Relaxed point defects in In2WO6 (P212121)

Each is one defect in a periodic cell, named by the atoms that it adds and removes. Nearby atoms may have rearranged, and its site needn't be the most stable one. Unless it was free, the lattice is the bulk crystal's, which may come from another functional.

One interstitial Be atom (BeIn32O96W16, charge +1, atomic moments summing to 1 μB), loosely relaxed in r2SCAN:
145
Lattice="9.6609 0 0 4.8304 -8.9219 0 0 0 -20.5362" pbc="T T T"
O 10.985 -4.728 -20.27
O 5.952 -7.654 -20.153
O 10.72 -7.622 -20.158
O 6.019 -4.8 -20.236
O 1.074 -1.445 -19.999
O 6.085 -1.403 -19.974
In 4.743 -3.425 -19.306
In 9.789 -3.342 -19.284
Be 7.271 -2.302 -19.341
W 0.054 -0.019 -19.316
W 4.82 -0.038 -19.283
In 12.063 -6.368 -19.173
In 7.25 -6.276 -19.204
O 3.853 -1.542 -18.63
O 8.506 -1.487 -18.639
O 8.582 -7.703 -18.331
O 13.453 -7.676 -18.304
O 3.505 -4.718 -18.224
O 8.491 -4.714 -18.209
O 6.493 -3.005 -17.969
O 5.887 -8.814 -17.692
O 10.742 -8.756 -17.7
O 11.056 -3.096 -17.561
O 11.005 -5.865 -17.367
O 6.206 -5.8 -17.401
In 2.472 -1.289 -17.008
In 7.301 -1.201 -16.894
W 7.403 -4.448 -16.686
W 2.446 -4.447 -16.639
In 9.696 -7.289 -16.4
In 4.847 -7.225 -16.422
O 3.555 -2.969 -16.088
O 8.384 -2.927 -16.083
O 8.331 -8.808 -15.72
O 3.535 -5.681 -15.679
O 8.401 -5.676 -15.716
O 13.186 -8.766 -15.647
O 6.195 -4.275 -15.218
O 10.999 -4.345 -15.097
O 1.336 -1.21 -15.095
O 6.158 -1.199 -15.073
O 6.177 -7.361 -14.759
O 10.988 -7.391 -14.709
In 4.84 -2.752 -14.388
In 9.68 -2.745 -14.371
W 7.223 -8.849 -14.124
W 12.062 -8.841 -14.066
In 7.192 -5.68 -13.78
In 12.057 -5.704 -13.752
O 8.336 -1.35 -13.39
O 3.514 -1.333 -13.409
O 8.3 -7.516 -13.254
O 13.133 -7.526 -13.196
O 3.753 -4.261 -13.11
O 8.587 -4.279 -13.126
O 1.301 -0.156 -12.583
O 5.906 -3.216 -12.534
O 10.722 -3.194 -12.511
O 6.124 -0.174 -12.548
O 5.838 -5.946 -12.204
O 10.679 -5.947 -12.188
In 2.416 -1.862 -11.646
In 7.235 -1.887 -11.631
In 4.826 -7.757 -11.493
In 9.627 -7.748 -11.52
W 4.809 -4.491 -11.506
W 9.643 -4.496 -11.509
O 8.548 -5.851 -10.792
O 3.724 -5.846 -10.783
O 3.759 -3.119 -10.67
O 8.578 -3.139 -10.664
O 3.506 -0.198 -10.565
O 8.344 -0.207 -10.559
O 5.952 -4.233 -10.011
O 10.78 -4.236 -10.011
O 1.325 -1.303 -9.899
O 6.158 -1.311 -9.89
O 6.139 -7.49 -9.76
O 10.968 -7.498 -9.77
W 7.216 -8.864 -9.028
W 12.045 -8.86 -9.035
In 7.235 -5.595 -9.005
In 12.064 -5.595 -9.003
In 4.827 -2.563 -8.898
In 9.651 -2.559 -8.907
O 8.269 -7.417 -8.374
O 13.098 -7.415 -8.369
O 8.562 -4.255 -8
O 3.728 -4.249 -7.993
O 3.47 -1.227 -8.043
O 8.303 -1.223 -8.039
O 6.153 -0.164 -7.452
O 1.323 -0.162 -7.449
O 5.885 -5.827 -7.307
O 10.72 -5.827 -7.32
O 10.751 -3.077 -7.156
O 5.921 -3.075 -7.141
In 4.794 -7.646 -6.771
In 9.635 -7.638 -6.784
W 4.81 -4.493 -6.419
W 9.642 -4.493 -6.423
In 2.416 -1.69 -6.162
In 7.256 -1.671 -6.152
O 3.732 -5.965 -5.823
O 8.562 -5.964 -5.847
O 3.732 -3.228 -5.455
O 8.566 -3.232 -5.465
O 3.736 -0.094 -5.455
O 8.59 -0.102 -5.443
O 10.745 -7.688 -4.854
O 10.751 -4.565 -4.862
O 5.908 -4.539 -4.854
O 5.939 -7.691 -4.838
O 1.109 -1.515 -4.474
O 5.937 -1.489 -4.471
In 12.077 -6.156 -4.159
In 7.27 -6.107 -4.155
W 0.06 -0.03 -3.89
W 4.834 -0.025 -3.9
In 4.865 -3.173 -3.543
In 9.672 -3.207 -3.533
O 13.402 -7.564 -3.153
O 8.559 -7.564 -3.147
O 3.782 -1.379 -2.988
O 8.633 -1.382 -2.978
O 8.338 -4.634 -2.855
O 3.512 -4.626 -2.848
O 5.944 -8.74 -2.29
O 10.752 -8.691 -2.309
O 6.178 -5.749 -2.289
O 11.023 -5.719 -2.276
O 11.016 -2.994 -1.9
O 6.244 -2.942 -1.922
In 4.829 -7.045 -1.388
In 9.646 -7.026 -1.392
In 7.26 -1.093 -1.375
W 2.433 -4.451 -1.287
W 7.176 -4.453 -1.29
In 2.419 -1.194 -1.302
O 3.496 -3.061 -0.524
O 3.478 -5.806 -0.406
O 8.334 -5.757 -0.407
O 8.585 -8.805 -0.288
O 13.398 -8.718 -0.281
O 8.067 -2.984 -0.061

One interstitial C atom (CIn32O96W16, charge +2), loosely relaxed in r2SCAN:
145
Lattice="9.6609 0 0 4.8304 -8.9219 0 0 0 -20.5362" pbc="T T T"
O 10.947 -4.721 -20.292
O 10.662 -7.642 -20.152
O 6.132 -4.667 -20.221
O 5.853 -7.534 -20.099
O 5.863 -1.453 -19.999
O 1.078 -1.292 -20.033
In 9.78 -3.135 -19.609
W 14.381 -8.862 -19.278
In 4.86 -3.296 -19.286
W 4.736 -0.074 -19.32
In 11.902 -6.319 -19.162
In 7.195 -6.265 -19.069
O 8.634 -1.444 -18.575
O 8.605 -4.579 -18.45
O 3.745 -1.534 -18.539
O 8.573 -7.698 -18.29
O 13.361 -7.561 -18.279
O 3.411 -4.602 -18.258
O 10.778 -8.859 -17.748
O 5.871 -8.635 -17.696
O 10.784 -3.191 -17.547
O 6.203 -3.314 -17.441
O 10.764 -5.786 -17.334
O 6.176 -5.625 -17.286
In 2.255 -1.274 -17.052
In 7.231 -1.424 -16.976
W 2.514 -4.413 -16.664
C 6.651 -4.425 -16.697
W 9.018 -4.442 -16.685
In 9.798 -7.589 -16.383
In 4.851 -7.249 -16.375
O 3.425 -2.969 -16.021
O 8.606 -2.83 -15.924
O 8.309 -8.92 -15.709
O 13.138 -8.82 -15.693
O 8.597 -5.9 -15.676
O 3.404 -5.719 -15.728
O 6.187 -4.336 -15.372
O 10.759 -4.325 -15.224
O 1.316 -1.159 -15.132
O 6.165 -1.198 -15.118
O 6.186 -7.372 -14.748
O 10.994 -7.374 -14.672
In 4.901 -2.735 -14.396
W 7.294 -8.842 -14.097
W 12.116 -8.819 -14.091
In 9.801 -2.563 -14.136
In 7.154 -5.622 -13.911
In 11.9 -5.62 -13.731
O 3.505 -1.374 -13.407
O 8.319 -1.325 -13.325
O 8.284 -7.522 -13.231
O 13.125 -7.502 -13.224
O 3.776 -4.324 -13.184
O 8.594 -4.311 -13.105
O 5.945 -3.291 -12.609
O 1.276 -0.254 -12.608
O 6.107 -0.212 -12.586
O 10.826 -3.323 -12.491
O 5.868 -5.982 -12.242
O 10.634 -6.003 -12.14
In 2.407 -1.892 -11.611
In 7.144 -1.894 -11.62
In 4.855 -7.803 -11.522
In 9.668 -7.817 -11.491
W 4.804 -4.56 -11.539
W 9.547 -4.552 -11.466
O 3.713 -5.866 -10.808
O 8.504 -5.873 -10.736
O 3.806 -3.132 -10.722
O 8.587 -3.101 -10.702
O 3.487 -0.206 -10.558
O 8.32 -0.19 -10.554
O 5.947 -4.265 -10.041
O 10.731 -4.261 -9.982
O 1.304 -1.317 -9.888
O 6.129 -1.314 -9.873
O 6.117 -7.512 -9.76
O 10.945 -7.509 -9.73
W 7.199 -8.88 -9.009
W 12.054 -8.874 -9.017
In 7.177 -5.613 -8.953
In 12.012 -5.617 -8.987
In 4.804 -2.59 -8.905
In 9.65 -2.583 -8.889
O 8.237 -7.433 -8.345
O 13.078 -7.419 -8.347
O 3.701 -4.275 -8.001
O 8.525 -4.258 -7.977
O 3.444 -1.253 -8.038
O 8.287 -1.246 -8.034
O 1.294 -0.172 -7.437
O 6.142 -0.175 -7.431
O 5.846 -5.842 -7.28
O 10.682 -5.83 -7.277
O 5.883 -3.096 -7.136
O 10.715 -3.082 -7.113
In 9.616 -7.654 -6.763
In 4.773 -7.651 -6.747
W 4.757 -4.498 -6.405
W 9.595 -4.497 -6.392
In 2.377 -1.675 -6.135
In 7.212 -1.688 -6.149
O 3.684 -5.963 -5.81
O 8.523 -5.97 -5.811
O 3.697 -3.23 -5.449
O 8.527 -3.233 -5.425
O 3.703 -0.095 -5.434
O 8.535 -0.098 -5.431
O 5.878 -7.693 -4.82
O 10.706 -7.692 -4.823
O 5.879 -4.564 -4.843
O 10.705 -4.556 -4.824
O 5.899 -1.49 -4.463
O 1.064 -1.5 -4.44
In 12.025 -6.152 -4.143
In 7.203 -6.147 -4.147
W 4.804 -0.031 -3.872
W 9.628 -0.04 -3.87
In 4.846 -3.17 -3.546
In 9.661 -3.19 -3.496
O 8.521 -7.545 -3.127
O 13.358 -7.542 -3.131
O 3.734 -1.379 -2.981
O 8.563 -1.367 -2.962
O 3.495 -4.621 -2.844
O 8.31 -4.648 -2.816
O 5.881 -8.708 -2.28
O 10.704 -8.725 -2.28
O 6.141 -5.695 -2.245
O 11.018 -5.716 -2.248
O 6.16 -2.992 -1.908
O 11.006 -2.989 -1.868
In 4.807 -7.042 -1.374
In 9.629 -7.007 -1.385
W 2.48 -4.434 -1.272
W 7.219 -4.442 -1.265
In 2.359 -1.152 -1.32
In 7.175 -1.157 -1.288
O 8.287 -3.005 -0.576
O 3.489 -3.06 -0.482
O 3.471 -5.793 -0.359
O 8.263 -5.795 -0.368
O 8.486 -8.764 -0.277
O 13.293 -8.695 -0.252

One interstitial C atom (CIn32O96W16, charge +4), loosely relaxed in r2SCAN:
145
Lattice="9.6609 0 0 4.8304 -8.9219 0 0 0 -20.5362" pbc="T T T"
O 11.058 -4.733 -20.274
O 6.209 -4.605 -20.228
O 5.865 -7.493 -20.081
O 1.198 -1.362 -20.15
O 10.675 -7.612 -20.026
O 5.904 -1.288 -19.943
W 9.463 -8.907 -19.415
In 4.876 -3.22 -19.368
W 0.142 -0.093 -19.412
In 12.245 -6.446 -19.27
In 9.683 -3.476 -19.32
In 7.251 -6.248 -19.144
O 8.822 -1.614 -18.711
O 3.777 -1.444 -18.558
O 3.669 -4.659 -18.255
O 13.282 -7.942 -18.21
O 8.658 -7.626 -18.236
O 8.41 -4.725 -18.096
O 5.951 -8.728 -17.755
O 11.081 -3.169 -17.648
O 6.243 -2.975 -17.617
O 11.173 -5.88 -17.539
O 6.126 -5.775 -17.381
In 7.602 -1.148 -17.17
O 5.699 -0.123 -17.173
In 2.306 -1.341 -17.04
W 2.585 -4.439 -16.755
W 7.132 -4.295 -16.667
In 4.821 -7.261 -16.48
In 9.646 -6.688 -16.486
O 8.3 -2.874 -16.073
C 5.1 -0.498 -16.081
O 3.508 -2.953 -16.045
O 3.901 -0.087 -15.834
O 3.535 -5.691 -15.677
O 13.149 -8.823 -15.636
O 8.246 -5.565 -15.591
O 10.92 -4.44 -15.263
O 5.801 -1.219 -15.256
O 6.101 -4.323 -15.094
O 1.349 -1.236 -15.127
O 6.253 -7.526 -14.882
O 10.963 -7.417 -14.83
In 9.619 -2.866 -14.425
In 4.697 -2.895 -14.268
W 12.144 -8.662 -14.024
W 2.201 -0.031 -13.904
In 7.173 -5.768 -13.77
In 11.913 -5.571 -13.781
O 8.166 -1.387 -13.544
O 3.382 -1.407 -13.368
O 8.218 -7.637 -13.234
O 13.149 -7.462 -13.165
O 8.516 -4.298 -13.081
O 3.704 -4.319 -13.03
O 6.09 -0.17 -12.652
O 10.706 -3.258 -12.602
O 5.867 -3.228 -12.499
O 1.088 -0.174 -12.526
O 5.809 -6.006 -12.197
O 10.597 -5.994 -12.232
In 7.218 -1.863 -11.665
In 9.622 -7.804 -11.491
W 9.559 -4.535 -11.491
In 2.352 -2.054 -11.533
W 4.855 -4.524 -11.436
In 4.783 -7.697 -11.244
O 8.534 -5.881 -10.747
O 3.718 -5.849 -10.717
O 8.582 -3.113 -10.696
O 3.797 -3.168 -10.606
O 3.447 -0.248 -10.599
O 8.283 -0.216 -10.591
O 10.79 -4.217 -10.067
O 6.001 -4.286 -9.99
O 1.277 -1.289 -9.903
O 6.118 -1.305 -9.926
O 10.941 -7.5 -9.765
O 6.161 -7.475 -9.663
W 7.256 -8.904 -8.996
W 12.001 -8.872 -9.015
In 12.036 -5.584 -8.976
In 7.261 -5.63 -8.903
In 4.874 -2.579 -8.855
In 9.645 -2.565 -8.889
O 8.313 -7.472 -8.361
O 13.088 -7.443 -8.387
O 8.264 -1.245 -8.059
O 3.758 -4.276 -7.977
O 8.594 -4.261 -7.989
O 3.463 -1.271 -8.04
O 1.328 -0.2 -7.438
O 6.12 -0.185 -7.448
O 5.91 -5.847 -7.258
O 10.736 -5.832 -7.287
O 5.949 -3.103 -7.123
O 10.769 -3.083 -7.139
In 4.814 -7.653 -6.799
In 9.652 -7.626 -6.736
W 4.807 -4.51 -6.39
W 9.666 -4.482 -6.392
In 7.256 -1.694 -6.153
In 2.428 -1.681 -6.114
O 3.737 -5.977 -5.825
O 8.579 -5.957 -5.816
O 8.582 -0.102 -5.464
O 3.759 -3.231 -5.439
O 8.578 -3.229 -5.445
O 3.774 -0.092 -5.422
O 5.926 -7.686 -4.841
O 10.786 -7.675 -4.812
O 5.93 -4.567 -4.823
O 10.765 -4.544 -4.833
O 1.116 -1.491 -4.437
O 5.989 -1.471 -4.438
In 7.263 -6.147 -4.143
In 12.108 -6.108 -4.145
W 4.898 -0.01 -3.879
W 9.667 -0.016 -3.915
In 4.919 -3.173 -3.533
In 9.673 -3.162 -3.53
O 13.4 -7.542 -3.155
O 8.583 -7.547 -3.124
O 3.819 -1.39 -3.017
O 8.62 -1.346 -2.965
O 3.574 -4.621 -2.822
O 8.393 -4.645 -2.809
O 5.935 -8.678 -2.307
O 10.733 -8.698 -2.225
O 6.256 -5.688 -2.221
O 11.122 -5.722 -2.238
O 11.061 -3.015 -1.945
O 6.261 -2.943 -1.895
In 2.398 -1.18 -1.492
In 4.87 -7.018 -1.432
In 9.698 -6.942 -1.415
W 2.503 -4.395 -1.266
W 7.306 -4.385 -1.257
In 7.274 -1.114 -1.275
O 3.537 -2.993 -0.529
O 8.412 -3.033 -0.523
O 3.617 -5.745 -0.388
O 8.417 -8.725 -0.31
O 13.391 -8.675 -0.259
O 8.389 -5.755 -0.333

One interstitial C atom (CIn32O96W16), loosely relaxed in r2SCAN:
145
Lattice="9.6609 0 0 4.8304 -8.9219 0 0 0 -20.5362" pbc="T T T"
O 6.129 -4.685 -20.306
O 10.97 -4.703 -20.269
O 5.951 -7.597 -20.159
O 10.729 -7.635 -20.214
O 5.926 -1.47 -20.111
O 1.151 -1.423 -20.063
W 4.806 -0.11 -19.434
In 4.851 -3.369 -19.275
In 9.69 -3.333 -19.28
W 0.084 -0.054 -19.335
In 12.065 -6.411 -19.187
In 7.25 -6.309 -19.088
O 3.813 -1.544 -18.667
O 8.692 -1.506 -18.673
O 8.585 -7.806 -18.426
O 13.445 -7.72 -18.324
O 3.47 -4.658 -18.284
O 8.402 -4.641 -18.176
O 10.812 -8.82 -17.835
O 5.953 -8.764 -17.723
O 6.203 -3.037 -17.623
O 5.976 -5.69 -17.537
O 11.006 -3.12 -17.547
O 11.045 -5.909 -17.365
In 2.44 -1.334 -17.059
In 7.364 -1.209 -17.073
W 2.457 -4.467 -16.688
W 7.221 -4.288 -16.642
In 9.812 -7.581 -16.493
In 4.876 -7.183 -16.483
C 8.325 -6.04 -16.189
O 3.571 -2.982 -16.108
O 8.339 -2.8 -16.076
O 13.187 -8.753 -15.688
O 3.536 -5.688 -15.694
O 3.536 -0.07 -15.693
O 8.688 -5.187 -15.379
O 6.183 -4.415 -15.07
O 11.065 -4.296 -15.083
O 1.298 -1.194 -15.097
O 6.168 -1.207 -15.11
O 6.284 -7.325 -14.835
O 10.984 -7.428 -14.715
In 9.665 -2.776 -14.396
In 4.812 -2.747 -14.395
W 7.221 -8.869 -14.174
W 12.083 -8.892 -14.13
In 12.043 -5.739 -13.796
In 7.126 -5.683 -13.568
O 8.349 -1.362 -13.386
O 3.509 -1.329 -13.375
O 8.296 -7.489 -13.278
O 13.123 -7.536 -13.21
O 3.706 -4.27 -13.09
O 8.514 -4.222 -13.031
O 6.143 -0.195 -12.564
O 1.299 -0.131 -12.607
O 5.853 -3.235 -12.52
O 10.684 -3.179 -12.484
O 10.649 -5.924 -12.209
O 5.745 -5.973 -12.106
In 9.637 -7.765 -11.578
In 7.217 -1.912 -11.645
In 2.376 -1.822 -11.648
In 4.773 -7.791 -11.497
W 4.704 -4.478 -11.475
W 9.637 -4.485 -11.482
O 8.526 -5.857 -10.793
O 3.642 -5.836 -10.751
O 3.697 -3.098 -10.644
O 8.552 -3.136 -10.614
O 3.493 -0.169 -10.558
O 8.321 -0.228 -10.544
O 5.896 -4.228 -9.997
O 10.751 -4.242 -9.968
O 1.303 -1.292 -9.895
O 6.133 -1.324 -9.893
O 10.945 -7.507 -9.781
O 6.101 -7.5 -9.745
W 7.206 -8.852 -9.027
W 12.004 -8.869 -9.04
In 7.207 -5.587 -9.023
In 12.029 -5.606 -8.961
In 4.812 -2.569 -8.88
In 9.641 -2.547 -8.883
O 8.241 -7.409 -8.351
O 13.063 -7.429 -8.355
O 3.706 -4.258 -7.976
O 8.538 -4.266 -7.976
O 3.448 -1.234 -8.045
O 8.274 -1.229 -8.03
O 6.115 -0.179 -7.459
O 1.308 -0.176 -7.445
O 5.863 -5.834 -7.317
O 10.686 -5.845 -7.292
O 5.91 -3.094 -7.133
O 10.729 -3.086 -7.13
In 4.783 -7.657 -6.777
In 9.604 -7.654 -6.751
W 4.797 -4.509 -6.407
W 9.61 -4.5 -6.404
In 7.243 -1.679 -6.16
In 2.416 -1.682 -6.147
O 3.713 -5.975 -5.821
O 8.537 -5.968 -5.808
O 3.727 -3.243 -5.446
O 8.544 -3.24 -5.438
O 3.745 -0.11 -5.447
O 8.564 -0.101 -5.447
O 5.916 -7.704 -4.855
O 10.754 -7.704 -4.849
O 5.906 -4.581 -4.849
O 10.731 -4.57 -4.85
O 1.088 -1.521 -4.48
O 5.932 -1.524 -4.491
In 7.234 -6.165 -4.128
In 12.069 -6.151 -4.137
W 4.874 -0.058 -3.876
W 9.681 -0.046 -3.888
In 4.861 -3.213 -3.521
In 9.67 -3.21 -3.519
O 8.568 -7.579 -3.158
O 13.403 -7.565 -3.15
O 3.783 -1.404 -3.011
O 8.61 -1.386 -2.987
O 3.515 -4.661 -2.839
O 8.369 -4.697 -2.823
O 5.941 -8.737 -2.324
O 10.777 -8.747 -2.324
O 6.204 -5.732 -2.255
O 11.037 -5.736 -2.259
O 6.274 -2.992 -1.972
O 11.051 -3.011 -1.943
In 4.849 -7.051 -1.384
In 9.642 -7.017 -1.411
In 2.405 -1.202 -1.35
In 7.278 -1.164 -1.28
W 2.449 -4.45 -1.245
W 7.282 -4.435 -1.243
O 3.529 -3.087 -0.542
O 8.374 -3.079 -0.522
O 8.568 -8.785 -0.41
O 3.501 -5.814 -0.39
O 8.324 -5.803 -0.354
O 13.423 -8.73 -0.31

One interstitial C atom (CIn32O96W16, charge +1, atomic moments summing to 0.9 μB), loosely relaxed in r2SCAN:
145
Lattice="9.6609 0 0 4.8304 -8.9219 0 0 0 -20.5362" pbc="T T T"
O 10.932 -4.717 -20.306
O 10.692 -7.644 -20.168
O 6.133 -4.67 -20.22
O 5.866 -7.526 -20.097
O 5.877 -1.465 -20
O 1.106 -1.297 -20.006
In 9.778 -3.133 -19.596
W 14.412 -8.861 -19.264
In 4.841 -3.312 -19.273
W 4.754 -0.086 -19.317
In 11.906 -6.322 -19.157
In 7.215 -6.267 -19.056
O 8.654 -1.44 -18.561
O 3.75 -1.522 -18.537
O 8.598 -4.564 -18.44
O 8.606 -7.674 -18.284
O 13.385 -7.559 -18.275
O 3.401 -4.616 -18.275
O 10.799 -8.852 -17.747
O 5.896 -8.626 -17.685
O 10.769 -3.19 -17.547
O 6.216 -3.321 -17.437
O 10.743 -5.787 -17.334
O 6.178 -5.628 -17.272
In 7.236 -1.425 -16.968
In 2.263 -1.289 -17.042
W 2.494 -4.415 -16.666
C 6.655 -4.424 -16.688
W 9.013 -4.444 -16.674
In 9.799 -7.591 -16.388
In 4.839 -7.234 -16.369
O 3.448 -2.956 -16.03
O 8.592 -2.835 -15.91
O 8.301 -8.912 -15.701
O 13.124 -8.81 -15.686
O 8.583 -5.906 -15.678
O 3.386 -5.713 -15.703
O 6.191 -4.325 -15.365
O 10.724 -4.313 -15.217
O 6.143 -1.186 -15.125
O 1.293 -1.145 -15.133
O 6.168 -7.364 -14.736
O 10.969 -7.374 -14.657
In 4.885 -2.732 -14.409
W 7.278 -8.839 -14.106
W 12.099 -8.815 -14.09
In 9.797 -2.561 -14.134
In 7.157 -5.619 -13.906
In 11.884 -5.606 -13.737
O 3.496 -1.369 -13.407
O 8.312 -1.325 -13.329
O 8.264 -7.518 -13.223
O 13.111 -7.499 -13.22
O 3.788 -4.331 -13.179
O 8.606 -4.315 -13.101
O 5.962 -3.303 -12.628
O 1.26 -0.273 -12.609
O 6.096 -0.225 -12.581
O 10.858 -3.353 -12.513
O 5.875 -5.987 -12.23
O 10.644 -6.01 -12.123
W 4.809 -4.56 -11.551
In 2.407 -1.893 -11.619
In 7.148 -1.903 -11.626
In 4.847 -7.806 -11.533
In 9.655 -7.82 -11.505
W 9.561 -4.557 -11.47
O 3.723 -5.864 -10.799
O 8.516 -5.879 -10.73
O 3.817 -3.124 -10.735
O 8.608 -3.091 -10.713
O 3.487 -0.208 -10.553
O 8.313 -0.187 -10.555
O 10.739 -4.254 -9.98
O 5.96 -4.25 -10.05
O 1.3 -1.316 -9.897
O 6.127 -1.315 -9.882
O 6.114 -7.514 -9.763
O 10.939 -7.508 -9.731
W 7.196 -8.878 -9.016
W 12.046 -8.872 -9.024
In 7.174 -5.613 -8.963
In 12.015 -5.62 -8.992
In 4.804 -2.595 -8.912
In 9.646 -2.582 -8.894
O 8.231 -7.433 -8.342
O 13.075 -7.422 -8.345
O 3.702 -4.278 -8.005
O 8.521 -4.259 -7.981
O 3.434 -1.264 -8.046
O 8.278 -1.249 -8.039
O 1.29 -0.176 -7.441
O 6.135 -0.176 -7.436
O 5.844 -5.844 -7.286
O 10.678 -5.828 -7.282
O 5.883 -3.097 -7.142
O 10.712 -3.08 -7.119
In 9.615 -7.652 -6.761
In 4.773 -7.653 -6.744
W 4.758 -4.498 -6.408
W 9.593 -4.495 -6.394
In 7.212 -1.683 -6.151
In 2.377 -1.671 -6.138
O 3.684 -5.963 -5.811
O 8.521 -5.967 -5.809
O 3.698 -3.23 -5.456
O 8.525 -3.231 -5.429
O 3.707 -0.094 -5.438
O 8.539 -0.098 -5.43
O 5.881 -7.694 -4.82
O 10.71 -7.693 -4.829
O 5.879 -4.562 -4.85
O 10.705 -4.552 -4.833
O 5.897 -1.497 -4.47
O 1.063 -1.503 -4.444
In 7.203 -6.146 -4.137
In 12.025 -6.149 -4.138
W 4.81 -0.032 -3.866
W 9.632 -0.042 -3.862
In 4.843 -3.176 -3.539
In 9.657 -3.196 -3.49
O 8.527 -7.549 -3.127
O 13.363 -7.544 -3.128
O 3.735 -1.379 -2.987
O 8.561 -1.366 -2.961
O 3.481 -4.621 -2.858
O 8.302 -4.651 -2.821
O 5.888 -8.711 -2.28
O 10.717 -8.729 -2.291
O 6.132 -5.691 -2.252
O 11.004 -5.714 -2.265
O 6.157 -2.987 -1.908
O 10.995 -2.972 -1.871
In 4.81 -7.038 -1.366
In 9.638 -7.009 -1.373
W 2.469 -4.433 -1.269
W 7.216 -4.44 -1.253
In 2.369 -1.156 -1.308
In 7.178 -1.156 -1.27
O 8.292 -3.014 -0.573
O 3.481 -3.059 -0.498
O 3.469 -5.79 -0.364
O 8.256 -5.804 -0.371
O 8.511 -8.766 -0.286
O 13.329 -8.709 -0.249

One interstitial C atom (CIn32O96W16, charge +3, atomic moments summing to 0.9 μB), loosely relaxed in r2SCAN:
145
Lattice="9.6609 0 0 4.8304 -8.9219 0 0 0 -20.5362" pbc="T T T"
O 10.955 -4.7 -20.262
O 6.168 -4.652 -20.186
O 10.679 -7.639 -20.139
O 5.857 -7.487 -20.05
O 5.871 -1.448 -20.041
O 1.087 -1.285 -20.035
In 9.738 -3.132 -19.611
In 4.762 -3.289 -19.48
W 14.438 -8.866 -19.275
W 4.774 -0.082 -19.315
In 11.993 -6.345 -19.205
In 7.264 -6.224 -19.055
O 3.754 -1.541 -18.58
O 8.668 -1.469 -18.543
O 8.606 -7.677 -18.266
O 3.501 -4.626 -18.278
O 8.635 -4.542 -18.291
O 13.377 -7.603 -18.24
O 5.91 -8.647 -17.684
O 5.948 -0.02 -17.735
O 10.906 -3.159 -17.582
O 6.089 -3.391 -17.482
O 10.9 -5.887 -17.343
O 6.067 -5.635 -17.237
In 2.315 -1.272 -17.036
In 7.292 -1.476 -16.939
W 9.504 -4.465 -16.674
W 2.633 -4.441 -16.666
C 6.085 -4.43 -16.718
In 9.791 -7.648 -16.375
In 4.79 -7.396 -16.321
O 3.503 -2.954 -16.03
O 8.627 -3.006 -15.948
O 8.653 -5.806 -15.769
O 13.115 -8.907 -15.658
O 3.489 -5.744 -15.691
O 3.472 -0.017 -15.675
O 6.083 -4.294 -15.426
O 10.906 -4.301 -15.135
O 6.146 -1.227 -15.128
O 1.278 -1.14 -15.134
O 6.198 -7.33 -14.765
O 10.996 -7.381 -14.683
In 4.829 -2.655 -14.307
W 7.246 -8.834 -14.075
W 12.064 -8.843 -14.051
In 9.77 -2.554 -14.12
In 7.203 -5.624 -13.914
In 11.952 -5.646 -13.696
O 3.453 -1.35 -13.361
O 8.284 -1.337 -13.304
O 8.27 -7.515 -13.24
O 13.108 -7.53 -13.215
O 3.803 -4.313 -13.182
O 8.633 -4.323 -13.14
O 6.002 -3.323 -12.653
O 1.233 -0.248 -12.613
O 6.048 -0.242 -12.594
O 10.838 -3.321 -12.493
O 5.877 -5.988 -12.261
O 10.651 -6.014 -12.13
In 2.384 -1.896 -11.57
In 7.133 -1.921 -11.589
In 4.839 -7.796 -11.493
In 9.641 -7.805 -11.469
W 4.834 -4.563 -11.545
W 9.58 -4.55 -11.469
O 3.736 -5.858 -10.809
O 3.849 -3.112 -10.759
O 8.519 -5.865 -10.742
O 8.61 -3.106 -10.717
O 3.457 -0.197 -10.556
O 8.286 -0.188 -10.566
O 5.983 -4.241 -10.065
O 10.757 -4.25 -9.992
O 1.265 -1.29 -9.89
O 6.098 -1.294 -9.884
O 6.106 -7.491 -9.749
O 10.93 -7.494 -9.724
W 7.186 -8.866 -8.998
W 12.039 -8.866 -9.018
In 7.177 -5.606 -8.954
In 12.017 -5.616 -8.983
In 4.796 -2.585 -8.907
In 9.641 -2.578 -8.886
O 13.075 -7.42 -8.358
O 8.23 -7.429 -8.345
O 3.415 -1.259 -8.052
O 3.708 -4.273 -8.014
O 8.529 -4.257 -7.987
O 8.263 -1.247 -8.046
O 1.281 -0.167 -7.43
O 6.127 -0.171 -7.434
O 5.851 -5.833 -7.278
O 10.685 -5.823 -7.275
O 5.881 -3.09 -7.142
O 10.712 -3.078 -7.113
In 4.77 -7.636 -6.754
In 9.614 -7.642 -6.767
W 4.758 -4.488 -6.408
W 9.595 -4.495 -6.398
In 7.202 -1.676 -6.151
In 2.368 -1.669 -6.133
O 3.679 -5.956 -5.825
O 8.518 -5.963 -5.817
O 3.692 -3.225 -5.458
O 8.515 -3.226 -5.441
O 3.702 -0.088 -5.445
O 8.528 -0.083 -5.433
O 5.871 -7.678 -4.817
O 10.703 -7.687 -4.826
O 5.867 -4.56 -4.835
O 10.69 -4.554 -4.819
O 5.893 -1.491 -4.458
O 1.058 -1.481 -4.436
In 7.201 -6.139 -4.153
In 12.023 -6.148 -4.161
W 4.801 -0.03 -3.885
W 9.62 -0.016 -3.876
In 4.823 -3.172 -3.539
In 9.624 -3.16 -3.531
O 8.507 -7.548 -3.133
O 13.349 -7.529 -3.122
O 3.719 -1.376 -3.003
O 8.544 -1.351 -2.974
O 3.449 -4.619 -2.866
O 8.305 -4.64 -2.819
O 5.866 -8.701 -2.268
O 10.692 -8.722 -2.281
O 6.149 -5.696 -2.229
O 10.985 -5.739 -2.237
O 6.14 -2.998 -1.893
O 10.951 -2.99 -1.88
In 4.806 -7.034 -1.36
In 9.592 -7.045 -1.372
W 7.224 -4.431 -1.274
W 12.054 -4.442 -1.312
In 2.367 -1.141 -1.341
In 7.187 -1.135 -1.301
O 3.437 -3.018 -0.574
O 8.284 -2.985 -0.589
O 3.488 -5.74 -0.379
O 8.49 -8.75 -0.262
O 8.295 -5.759 -0.349
O 13.311 -8.681 -0.223
